Relaxed crystal structures

Ni2CuZn (P4/mmm), relaxed in r2SCAN:
{"group": "P4/mmm", "cell": {"a": 3.622, "c": 3.418}, "sites": [["Zn", "1a", 0, 0, 0], ["Cu", "1c", 0.5, 0.5, 0], ["Ni", "2e", 0, 0.5, 0.5]]}

Ni2CuZn (I-4m2), relaxed in r2SCAN:
{"group": "I-4m2", "cell": {"a": 3.587, "c": 6.978}, "sites": [["Zn", "2a", 0, 0, 0], ["Ni", "2b", 0, 0, 0.5], ["Ni", "2c", 0, 0.5, 0.25], ["Cu", "2d", 0, 0.5, 0.75]]}

TiNi2Cu (P4/mmm), relaxed in r2SCAN:
{"group": "P4/mmm", "cell": {"a": 3.785, "c": 3.326}, "sites": [["Ti", "1a", 0, 0, 0], ["Cu", "1c", 0.5, 0.5, 0], ["Ni", "2e", 0, 0.5, 0.5]]}

VNi2Ru (P4/mmm), relaxed in r2SCAN:
{"group": "P4/mmm", "cell": {"a": 3.521, "c": 3.797}, "sites": [["V", "1a", 0, 0, 0], ["Ru", "1c", 0.5, 0.5, 0], ["Ni", "2e", 0, 0.5, 0.5]]}

VNi2Rh (I4/mmm), relaxed in r2SCAN:
{"group": "I4/mmm", "cell": {"a": 3.557, "c": 7.472}, "sites": [["V", "2a", 0, 0, 0], ["Rh", "2b", 0, 0, 0.5], ["Ni", "4d", 0, 0.5, 0.25]]}
